Relaxed crystal structures

NiIr3B3 (R-3), relaxed in r2SCAN:
{"group": "R-3", "cell": {"a": 6.245, "c": 13.623}, "sites": [["Ni", "6c", 0, 0, 0.1702], ["Ir", "18f", 0.009, 0.3059, 0.6004], ["B", "18f", 0.008, 0.3716, 0.4299]]}

IrPdB (Fdd2), relaxed in r2SCAN:
{"group": "Fdd2", "cell": {"a": 8.793, "b": 10.174, "c": 6.645}, "sites": [["Ir", "16b", 0.0121, 0.1328, 0], ["Pd", "16b", 0.0878, 0.1148, 0.5909], ["B", "16b", 0.0604, 0.236, 0.2679]]}

LiIrB (Fddd), relaxed in r2SCAN:
{"group": "Fddd", "origin": 2, "cell": {"a": 6.131, "b": 9.184, "c": 10.444}, "sites": [["Li", "16c", 0, 0, 0], ["Ir", "16g", 0.125, 0.125, 0.4919], ["B", "16f", 0.125, 0.4487, 0.125]]}
